Relaxed structures: P21/c Ba2TiO4(010) on P63/mmc MoTe2(0001)

1 cell of Ba2TiO4(010) on 6 of MoTe2(0001), with [100] along [1-100]; the film is strained by +4.2% and −1.8% in the plane and −0.7% along its normal. The learned potential PET-MAD placed the film on the substrate, for up to three pairs of terminations. DFT then relaxed up to 6 Å on each side of the interface, with the rest of the substrate held and the rest of the film rigid, and the same atoms of each slab alone.

The interface (20 Ba, 24 Mo, 40 O, 48 Te and 10 Ti atoms), relaxed in r2SCAN+rVV10:
142
Lattice="0 6.1415 0 -10.6375 0 0 0 0 60.48" pbc="T T F"
Te -8.87 1.024 7.073
Te -5.324 1.024 7.073
Te -1.778 1.024 7.073
Te -7.097 4.094 7.073
Te -3.551 4.094 7.073
Te -0.005 4.094 7.073
Mo -7.099 2.048 8.863
Mo -3.553 2.048 8.863
Mo -0.007 2.048 8.863
Mo -8.871 5.119 8.863
Mo -5.326 5.119 8.863
Mo -1.78 5.119 8.863
Te -8.87 1.024 10.656
Te -5.325 1.024 10.656
Te -1.779 1.024 10.656
Te -7.098 4.094 10.656
Te -3.552 4.094 10.656
Te -0.006 4.094 10.656
Te -7.092 2.047 14.134
Te -3.546 2.047 14.134
Te 0 2.047 14.134
Te -8.865 5.118 14.134
Te -5.319 5.118 14.134
Te -1.773 5.118 14.134
Mo -8.865 1.024 15.93
Mo -5.319 1.024 15.93
Mo -1.773 1.024 15.93
Mo -7.092 4.094 15.93
Mo -3.546 4.094 15.93
Mo 0 4.094 15.93
Te -7.092 2.047 17.725
Te -3.546 2.047 17.725
Te 0 2.047 17.725
Te -8.865 5.118 17.725
Te -5.319 5.118 17.725
Te -1.773 5.118 17.725
Te -8.865 1.024 21.254
Te -5.319 1.024 21.254
Te -1.773 1.024 21.254
Te -7.092 4.094 21.254
Te -3.546 4.094 21.254
Te 0 4.094 21.254
Mo -7.092 2.047 23.049
Mo -3.546 2.047 23.049
Mo 0 2.047 23.049
Mo -8.865 5.118 23.049
Mo -5.319 5.118 23.049
Mo -1.773 5.118 23.049
Te -8.865 1.024 24.845
Te -5.319 1.024 24.845
Te -1.773 1.024 24.845
Te -7.092 4.094 24.845
Te -3.546 4.094 24.845
Te 0 4.094 24.845
Te -7.128 2.102 28.346
Te -3.598 2.101 28.34
Te -0.035 2.102 28.338
Te -8.894 5.172 28.337
Te -5.376 5.177 28.324
Te -1.813 5.181 28.337
Mo -8.898 1.073 30.132
Mo -5.367 1.059 30.142
Mo -1.815 1.091 30.13
Mo -7.124 4.153 30.14
Mo -3.614 4.168 30.113
Mo -0.026 4.155 30.126
Te -7.124 2.099 31.937
Te -3.62 2.131 31.897
Te -0.022 2.113 31.907
Te -8.898 5.173 31.938
Te -1.822 5.157 31.894
Te -5.364 5.179 31.965
O -4.483 0.685 34.568
Ba -1.976 1.089 34.87
Ba -8.448 1.302 35.778
O -9.108 4.946 35.931
O -0.188 2.478 36.031
Ti -5.057 1.278 36.167
O -6.122 2.734 36.316
O -1.486 5.272 36.298
Ti -10.618 4.233 36.594
O -3.47 1.731 36.986
Ba -3.845 4.363 37.108
O -5.824 6.09 37.159
O -8.809 1.368 38.206
Ba -7.553 4.286 38.161
Ba -1.032 1.181 38.386
O -10.306 4.21 38.366
Ba -5.111 1.17 39.527
O -4.964 3.871 39.625
O -2.791 5.805 39.707
Ti -8.656 1.163 39.982
O -2.162 2.896 40.091
O -7.532 5.951 40.349
Ti -3.348 4.229 40.434
O -10.28 0.74 40.737
O -8.052 2.706 40.731
Ba -10.376 4.199 40.909
O -4.903 1.023 41.991
Ba -2.079 1.086 42.095
Ba -6.338 4.351 42.107
O -3.517 4.408 42.215
Ba -8.685 1.238 43.294
O -0.369 2.729 43.471
O -8.774 4.69 43.466
Ti -5.072 1.21 43.771
O -0.881 5.628 43.849
O -6.199 2.562 44.158
Ti -10.389 4.278 44.234
O -3.455 1.616 44.539
O -5.691 5.802 44.534
Ba -3.366 4.311 44.714
O -8.84 1.346 45.793
Ba -1.021 1.282 45.898
Ba -7.4 4.154 45.907
O -10.223 4.096 46.015
Ba -5.059 1.128 47.095
O -4.961 3.813 47.268
O -2.734 5.783 47.282
Ti -8.666 1.156 47.572
O -2.211 2.886 47.651
Ti -3.348 4.229 48.038
O -7.532 5.951 47.953
O -8.088 2.717 48.323
O -10.291 0.806 48.351
Ba -10.431 4.259 48.477
O -5.056 1.03 49.68
Ba -6.354 4.287 49.667
O -3.51 4.391 49.815
Ba -2.207 1.228 49.862
O -0.424 2.994 50.843
Ba -9.085 1.292 50.865
O -8.676 4.809 51.045
Ti -5.285 1.121 51.469
O -0.76 5.797 51.542
O -6.772 2.169 51.844
Ti -10.308 4.366 51.798
O -3.751 1.858 52.052
O -5.473 5.526 52.103
Ba -3.062 4.346 52.217
Ba -7.331 4.135 53.258
O -9.787 3.885 53.424

The strained slab of P21/c Ba2TiO4(010) alone (20 Ba, 40 O and 10 Ti atoms), relaxed in r2SCAN+rVV10:
70
Lattice="0 6.1415 0 -10.6375 0 0 0 0 32" pbc="T T F"
O -4.453 0.836 6.579
Ba -2.003 1.121 6.74
Ba -8.382 1.32 7.806
O -0.161 2.501 7.913
O -9.065 4.969 7.949
Ti -4.994 1.333 8.2
O -1.449 5.306 8.171
O -6.077 2.771 8.433
Ti -10.604 4.246 8.534
O -3.375 1.768 8.97
Ba -3.783 4.406 9.132
O -5.757 6.107 9.162
O -8.81 1.379 10.2
Ba -7.533 4.323 10.157
Ba -1.021 1.246 10.335
O -10.365 4.163 10.318
Ba -5.105 1.213 11.52
O -4.964 3.906 11.636
O -2.777 5.83 11.681
Ti -8.653 1.195 11.977
O -2.167 2.922 12.086
O -7.527 5.985 12.34
Ti -3.343 4.264 12.426
O -10.275 0.775 12.729
O -8.047 2.741 12.723
Ba -10.371 4.233 12.901
O -4.898 1.058 13.983
Ba -2.074 1.12 14.087
Ba -6.333 4.385 14.098
O -3.512 4.442 14.206
Ba -8.68 1.272 15.285
O -0.364 2.764 15.462
O -8.769 4.724 15.458
Ti -5.067 1.244 15.763
O -0.876 5.662 15.84
O -6.194 2.596 16.15
Ti -10.384 4.312 16.226
O -3.45 1.65 16.531
O -5.686 5.836 16.525
Ba -3.361 4.345 16.705
O -8.835 1.381 17.784
Ba -1.016 1.316 17.889
Ba -7.395 4.189 17.899
O -10.218 4.13 18.006
Ba -5.054 1.162 19.087
O -4.956 3.847 19.259
O -2.729 5.817 19.274
Ti -8.661 1.19 19.564
O -2.206 2.92 19.643
O -7.527 5.985 19.945
Ti -3.343 4.264 20.03
O -10.286 0.84 20.343
O -8.083 2.751 20.315
Ba -10.426 4.293 20.468
O -5.051 1.065 21.671
Ba -6.349 4.321 21.659
O -3.506 4.425 21.807
Ba -2.202 1.262 21.854
O -0.419 3.028 22.834
Ba -9.08 1.326 22.857
O -8.671 4.843 23.037
Ti -5.28 1.155 23.461
O -0.755 5.831 23.534
O -6.767 2.203 23.836
Ti -10.303 4.401 23.789
O -3.746 1.892 24.043
O -5.468 5.56 24.095
Ba -3.057 4.381 24.209
Ba -7.326 4.17 25.25
O -9.782 3.919 25.415
